Relaxed surfaces of MgGeAs2 (I-42d)

Miller indices refer to the conventional cell with roughly a = 5.9 Å, c = 10.8 Å. A slab's termination, or an adsorbate's site, needn't be the most stable one. Unless it was free, the lattice is the bulk crystal's, which may come from another functional.

A (116) slab (28 As, 14 Ge and 14 Mg atoms), relaxed in r2SCAN+rVV10 with the first 24 atoms held:
56
Lattice="8.4149 0 0 0 13.7754 0 0 0 24.8945" pbc="T T F"
Ge 0 2.21 10.53
Mg 4.207 2.21 10.53
Ge 2.104 9.097 10.53
Mg 6.311 9.097 10.53
As 4.313 4.787 10.909
As 6.205 11.674 10.909
As 8.309 4.593 10.994
As 2.21 11.481 10.994
Mg 2.104 5.242 12.215
Ge 6.311 5.242 12.215
Mg 0 12.13 12.215
Ge 4.207 12.13 12.215
As 0.106 0.932 12.594
As 1.998 7.819 12.594
As 4.102 0.738 12.679
As 6.417 7.625 12.679
Ge 2.104 1.387 13.901
Mg 6.311 1.387 13.901
Ge 0 8.275 13.901
Mg 4.207 8.275 13.901
As 6.205 3.964 14.279
As 4.313 10.852 14.279
As 2.21 3.77 14.364
As 8.309 10.658 14.364
As 6.146 5.878 7.235
As 4.373 12.765 7.235
As 2.271 5.546 7.452
As 8.248 12.434 7.452
Mg 6.817 3.456 7.649
Mg 3.701 10.344 7.649
Ge 1.173 3.529 7.681
Ge 0.931 10.417 7.681
Ge 4.317 5.96 8.746
Mg 8.309 6.151 8.692
Ge 6.202 12.847 8.746
Mg 2.21 13.039 8.692
As 2.002 1.847 9.243
As 0.102 8.735 9.243
As 6.402 1.488 9.32
As 4.117 8.375 9.32
Ge 4.269 4.247 15.628
Mg 8.409 4.424 15.633
Ge 6.249 11.135 15.628
Mg 2.109 11.312 15.633
As 1.822 0.174 16.069
As 4.342 6.657 16.053
As 0.281 7.062 16.069
As 6.176 13.544 16.053
Ge 8.042 0.992 16.763
Ge 2.477 7.88 16.763
Mg 4.108 1.039 16.998
Mg 6.41 7.927 16.998
As 7.47 3.06 17.75
As 5.015 3.299 17.813
As 3.049 9.948 17.75
As 5.504 10.187 17.813

A (001) slab (24 As, 12 Ge and 12 Mg atoms), relaxed in r2SCAN+rVV10:
48
Lattice="5.9502 0 0 0 11.9004 0 0 0 30.8719" pbc="T T F"
As 4.021 2.305 7.007
As 1.995 3.746 7.049
Ge 0.016 3.016 8.468
Mg 3.26 0.461 8.629
Mg 2.738 5.645 8.645
Ge 5.155 8.239 8.85
As 4.698 10.425 9.712
As 1.258 1.458 9.92
As 4.71 4.537 9.94
As 1.307 7.491 9.878
Mg 2.998 2.98 11.221
Mg 2.993 8.967 11.212
Ge 0.035 11.824 11.308
Ge 0.079 5.964 11.351
As 4.47 1.301 12.629
As 1.551 4.6 12.698
As 4.496 7.334 12.661
As 1.528 10.506 12.702
Mg 0.02 2.941 14.006
Ge 3.039 5.956 14.051
Mg 0.028 8.917 14.101
Ge 2.997 11.897 14.063
As 1.646 1.488 15.436
As 4.364 4.438 15.413
As 1.701 7.438 15.436
As 4.364 10.438 15.459
Ge 2.997 2.978 16.808
Mg 0.028 5.959 16.771
Ge 3.039 8.92 16.821
Mg 0.02 0.034 16.866
As 4.47 1.674 18.243
As 1.528 4.37 18.17
As 4.496 7.541 18.211
As 1.551 10.275 18.174
Ge 0.079 8.911 19.521
Ge 0.035 3.052 19.564
Mg 2.993 5.909 19.66
Mg 2.998 11.895 19.651
As 4.71 10.339 20.932
As 1.258 1.517 20.952
As 1.307 7.384 20.994
As 4.698 4.45 21.16
Ge 5.155 6.636 22.022
Mg 3.26 2.514 22.242
Mg 2.738 9.231 22.227
Ge 0.016 11.86 22.404
As 1.995 11.129 23.823
As 4.021 0.67 23.865

A (103) slab (32 As, 16 Ge and 16 Mg atoms), relaxed in r2SCAN+rVV10 with the first 22 atoms held:
64
Lattice="5.9502 0 0 0 20.9859 0 0 0 26.8347" pbc="T T F"
Mg 2.975 7.253 11.462
Mg 0 17.746 11.462
As 1.338 9.243 11.853
As 4.313 19.736 11.853
Mg 0 0.741 12.244
Mg 2.975 11.234 12.244
As 4.463 2.859 12.557
As 1.488 13.352 12.557
Ge 0 4.722 13.026
Ge 2.975 15.215 13.026
As 4.612 6.713 13.417
As 1.637 17.206 13.417
Ge 0 8.703 13.808
Ge 2.975 19.196 13.808
As 1.488 0.074 14.278
As 4.463 10.566 14.278
Mg 2.975 2.191 14.591
Mg 0 12.684 14.591
As 1.338 4.182 14.982
As 4.313 14.675 14.982
Mg 2.975 6.173 15.373
Mg 0 16.665 15.373
As 2.359 5.586 7.432
As 1.453 9.801 7.839
As 4.3 20.621 7.928
Ge 2.82 7.822 8.235
As 1.094 14.2 8.42
Ge 5.221 18.437 8.483
Mg 5.466 1.791 8.632
As 4.006 4.115 8.603
Mg 2.609 12.099 8.618
Mg 0.16 5.615 9.014
Mg 2.718 16.015 9.274
As 1.5 18.38 9.322
As 4.742 7.767 9.559
Ge 0.055 9.803 9.874
Ge 2.895 20.33 9.871
As 1.567 1.389 10.248
As 4.625 11.758 10.24
Ge 0.108 13.751 10.555
Ge 2.962 3.359 10.706
As 4.501 15.592 11.134
As 1.459 5.164 11.183
As 1.526 8.326 15.701
As 4.434 18.754 15.652
Ge 5.937 20.56 16.129
Ge 3.083 10.167 16.28
As 4.542 1.543 16.586
As 1.65 12.16 16.594
Ge 5.87 3.588 16.964
Ge 3.03 14.115 16.961
As 1.767 16.151 17.276
As 4.475 5.538 17.513
Mg 5.693 7.903 17.56
Mg 3.135 18.303 17.821
Mg 2.491 1.141 18.203
Mg 5.584 11.819 18.216
As 1.031 19.803 18.232
Ge 2.246 5.482 18.351
As 4.069 9.718 18.415
Ge 5.795 16.096 18.6
As 1.325 3.297 18.907
As 4.428 14.117 18.995
As 5.334 18.332 19.403

A (100) slab (32 As, 16 Ge and 16 Mg atoms), relaxed in r2SCAN+rVV10:
64
Lattice="11.0346 0 0 0 11.9004 0 0 0 26.2204" pbc="T T F"
As 4.91 4.019 7.147
As 8.883 4.906 7.147
As 6.409 2.056 7.327
As 7.384 6.87 7.327
Ge 8.55 8.985 8.42
Ge 5.243 11.841 8.42
Ge 8.03 3.239 8.822
Ge 5.763 5.686 8.822
Mg 3.192 3.174 8.861
Mg 10.602 5.752 8.861
Mg 3.678 9.691 9.062
Mg 10.116 11.135 9.062
As 6.897 10.413 9.71
As 9.562 1.656 9.969
As 4.232 7.269 9.969
As 4.115 1.231 10.186
As 1.379 4.463 10.18
As 9.678 7.694 10.186
As 1.379 10.413 10.239
As 6.897 4.463 10.523
Ge 11.005 2.935 11.528
Ge 2.789 5.991 11.528
Mg 5.723 8.939 11.539
Mg 8.07 11.887 11.539
Ge 2.691 0.022 11.668
Ge 0.067 8.903 11.668
Mg 5.319 2.883 11.763
Mg 8.474 6.042 11.763
As 1.308 1.518 12.944
As 1.451 7.408 12.944
As 9.549 10.248 13.051
As 4.244 10.578 13.051
As 9.762 4.298 13.169
As 4.032 4.628 13.169
As 6.825 1.457 13.276
As 6.968 7.468 13.276
Mg 10.836 0.092 14.457
Mg 2.957 8.833 14.457
Ge 8.209 2.953 14.552
Ge 5.585 5.972 14.552
Ge 5.487 0.04 14.692
Mg 2.553 2.989 14.681
Mg 0.206 5.936 14.681
Ge 8.306 8.885 14.692
As 1.379 10.413 15.697
As 9.633 1.744 16.034
As 6.897 4.463 15.982
As 4.161 7.181 16.034
As 6.897 10.413 16.04
As 4.044 1.319 16.251
As 9.749 7.606 16.251
As 1.379 4.463 16.51
Mg 4.598 3.741 17.158
Mg 9.195 5.185 17.158
Mg 5.084 9.124 17.359
Ge 0.246 9.189 17.398
Ge 2.513 11.636 17.398
Mg 8.709 11.702 17.359
Ge 10.76 3.034 17.8
Ge 3.033 5.891 17.8
As 0.892 0.92 18.894
As 1.867 8.006 18.894
As 3.366 9.969 19.074
As 10.427 10.856 19.074
